Relaxed point defects in InAlAs2 (P-4m2)

Each is one defect in a periodic cell, named by the atoms that it adds and removes. Nearby atoms may have rearranged, and its site needn't be the most stable one. Unless it was free, the lattice is the bulk crystal's, which may come from another functional.

Cd in place of one Al atom (Al11As24CdIn12, charge +1), relaxed in r2SCAN+rVV10:
48
Lattice="-4.1443 -8.2885 -5.8745 4.1443 -8.2885 5.8745 -8.2885 4.1443 5.8745" pbc="T T T"
Al -6.285 -6.223 -2.983
As -2.094 -12.429 -1.621
As -6.225 -8.277 -1.61
As -6.207 -4.159 -1.643
As -2.078 -8.411 -1.47
As -2.079 -4.01 -1.477
In -8.288 -8.268 -0.006
In -4.185 -8.291 0.013
In -8.256 -4.114 -0.032
In -4.185 -4.119 0.01
As -0.121 -14.5 1.544
As -4.167 -10.375 1.601
As -0.004 -10.39 1.594
As -8.262 -6.188 1.586
As -4.147 -6.205 1.588
As 0.007 -6.194 1.578
As -8.15 -2.065 1.557
As -4.109 -2.042 1.597
As 0.018 -2.009 1.608
Al -2.087 -10.36 2.922
Al -10.33 -6.203 2.898
Al -6.207 -6.204 2.944
Al -2.067 -6.204 2.914
Cd -10.353 -2.052 2.911
Al -2.054 -2.062 2.934
Al -6.161 -2.04 2.94
Al -6.229 -10.358 2.95
As -2.064 -8.278 4.229
As -6.217 -12.413 4.292
As -6.206 -8.281 4.282
As 2.041 -8.262 4.253
As -6.198 -4.128 4.276
As -2.072 -4.137 4.254
As -6.214 0.026 4.285
In -8.305 -8.29 5.81
In -4.114 -8.286 5.848
In -0.024 -8.285 5.853
In -8.252 -4.141 5.864
In -4.131 -4.138 5.865
In -0.015 -4.138 5.854
In -8.268 0.052 5.878
As -0.062 -6.209 7.441
As -4.15 -6.213 7.468
As -4.134 -2.056 7.46
Al -6.214 -6.203 8.786
Al -2.097 -6.195 8.826
Al -6.211 -2.064 8.76
In -4.176 -4.127 11.687

Cd in place of one Al atom (Al23As48CdIn24, charge -1), relaxed in r2SCAN+rVV10:
96
Lattice="0 8.2885 11.7491 8.2885 -12.4328 0 8.2885 12.4328 0" pbc="T T T"
In 12.437 -4.153 0.009
In 4.145 -4.14 0.002
In 8.286 -4.15 0.007
In 4.17 -0.004 0.001
In 8.287 0.002 0.004
In 12.434 0 0.004
In 16.551 -0.003 0.002
In 8.288 8.292 0.004
As 8.162 -10.359 1.523
As 4.271 2.07 1.524
As 8.289 -6.217 1.597
As 4.137 -2.079 1.602
As 8.287 -2.07 1.596
As 12.432 -2.073 1.596
As 8.316 2.074 1.587
As 12.4 2.073 1.588
As 4.136 6.215 1.601
As 8.285 6.209 1.59
As 12.432 6.21 1.587
As 8.294 10.353 1.603
Al 6.214 -6.224 2.939
Al 6.21 -2.07 2.944
Al 10.358 -2.043 2.942
Cd 2.072 2.067 2.933
Al 6.246 2.071 2.915
Al 10.356 2.066 2.935
Al 14.471 2.071 2.911
Al 6.21 6.209 2.94
Al 10.358 6.18 2.932
Al 6.218 10.363 2.942
Al 10.354 -6.165 2.966
Al 10.358 10.307 2.972
As 6.218 -4.148 4.282
As 10.361 -4.091 4.291
As 6.214 0.003 4.282
As 10.363 0.014 4.294
As 14.513 0.004 4.279
As 6.21 4.138 4.279
As 10.361 4.122 4.28
As 14.51 4.137 4.278
As 2.072 4.278 4.333
As 10.362 8.226 4.283
As 6.216 8.285 4.282
As 10.362 12.297 4.344
In 8.301 -8.249 5.878
In 8.287 -4.144 5.886
In 4.137 -0.03 5.886
In 8.28 -0.005 5.88
In 12.447 -0.004 5.877
In 8.284 4.136 5.866
In 12.437 4.138 5.866
In 4.129 4.185 5.879
In 4.146 8.29 5.886
In 8.29 8.283 5.878
In 12.432 8.282 5.879
In 8.299 12.405 5.887
As 4.134 2.08 7.439
As 8.295 14.517 7.441
As 8.274 -6.201 7.499
As 8.289 -2.073 7.48
As 8.287 2.071 7.471
As 12.432 2.072 7.469
As 4.153 6.234 7.499
As 8.292 6.201 7.463
As 12.424 6.203 7.465
As 8.277 10.34 7.488
As 12.441 10.339 7.49
As 4.141 10.362 7.478
Al 6.215 -2.085 8.825
Al 10.359 -2.071 8.831
Al 6.194 2.078 8.79
Al 10.359 2.062 8.819
Al 2.068 6.23 8.83
Al 6.23 6.215 8.816
Al 10.356 6.207 8.814
Al 14.485 6.214 8.816
Al 6.212 10.349 8.823
Al 10.357 10.351 8.816
Al 6.232 14.512 8.791
Al 10.358 14.509 8.796
As 6.203 0.013 10.122
As 6.218 4.139 10.15
As 6.231 8.272 10.147
As 14.491 8.27 10.148
As 6.228 12.446 10.123
As 10.36 12.435 10.144
As 10.362 0.001 10.171
As 2.072 4.142 10.153
As 10.363 4.138 10.159
As 14.505 4.14 10.151
As 2.072 8.292 10.178
As 10.361 8.277 10.157
In 8.257 -0.002 11.739
In 4.174 12.431 11.744
In 8.284 12.431 11.738
In 12.436 12.429 11.738

Cd in place of one Al atom (Al23As48CdIn24, atomic moments summing to 0.6 μB), relaxed in r2SCAN+rVV10:
96
Lattice="0 8.2885 11.7491 8.2885 -12.4328 0 8.2885 12.4328 0" pbc="T T T"
In 8.29 -4.155 0.001
In 12.434 -4.154 0.002
In 8.288 0.008 -0.001
As 8.168 -10.362 1.524
As 4.261 2.075 1.533
As 8.293 -6.232 1.591
As 4.139 -2.063 1.599
As 8.291 -2.073 1.589
As 12.443 -2.071 1.589
As 8.317 2.079 1.589
As 12.407 2.072 1.589
As 4.141 6.205 1.596
As 8.282 6.215 1.583
As 12.437 6.21 1.578
As 8.293 10.368 1.591
Al 6.217 -6.224 2.931
Al 10.358 -6.18 2.95
Al 6.215 -2.064 2.935
Al 10.365 -2.045 2.925
Cd 2.068 2.075 2.917
Al 6.247 2.075 2.913
Al 10.36 2.07 2.93
Al 14.473 2.076 2.91
Al 6.213 6.211 2.938
Al 10.36 6.186 2.915
Al 6.226 10.369 2.94
Al 10.359 10.327 2.952
As 6.223 -4.145 4.273
As 10.363 -4.099 4.278
As 6.218 0.007 4.281
As 10.365 0.012 4.286
As 14.512 0.01 4.277
As 6.213 4.137 4.278
As 10.361 4.13 4.276
As 14.51 4.141 4.277
As 2.072 4.269 4.346
As 10.364 8.237 4.268
As 6.219 8.289 4.276
As 10.362 12.313 4.348
In 8.293 -8.255 5.877
In 8.292 -4.146 5.874
In 4.142 -0.019 5.879
In 8.286 -0.002 5.871
In 12.444 -0.002 5.867
In 8.287 4.141 5.859
In 12.437 4.136 5.856
In 4.137 4.186 5.878
In 4.146 8.287 5.872
In 8.296 8.295 5.864
In 12.433 8.289 5.863
In 8.293 12.412 5.879
As 4.145 2.084 7.447
As 8.288 14.515 7.448
As 8.269 -6.2 7.5
As 8.289 -2.074 7.472
As 8.294 2.072 7.465
As 12.432 2.072 7.465
As 4.164 6.238 7.504
As 8.299 6.21 7.451
As 12.422 6.205 7.45
As 8.27 10.345 7.491
As 12.449 10.342 7.487
As 4.145 10.361 7.47
Al 6.221 -2.081 8.822
Al 10.362 -2.072 8.815
Al 6.208 2.086 8.789
Al 10.362 2.064 8.813
Al 2.071 6.234 8.818
Al 6.242 6.216 8.813
Al 10.359 6.213 8.803
Al 14.478 6.211 8.81
Al 6.207 10.355 8.826
Al 10.36 10.358 8.806
Al 6.224 14.519 8.793
Al 10.36 14.513 8.79
As 6.204 0.016 10.119
As 2.078 4.149 10.145
As 6.234 8.275 10.144
As 10.359 8.281 10.15
As 14.488 8.269 10.144
As 10.363 12.44 10.138
As 6.229 12.453 10.124
As 10.363 -0.004 10.165
As 6.223 4.143 10.151
As 10.363 4.141 10.152
As 14.503 4.144 10.156
As 2.078 8.299 10.17
In 8.258 -0.013 11.723
In 4.148 4.156 11.747
In 4.174 8.299 11.739
In 12.43 8.294 11.744
In 16.551 8.298 11.728
In 4.174 12.425 11.732
In 8.288 12.432 11.733
In 12.436 12.425 11.733
In 8.293 16.588 11.744
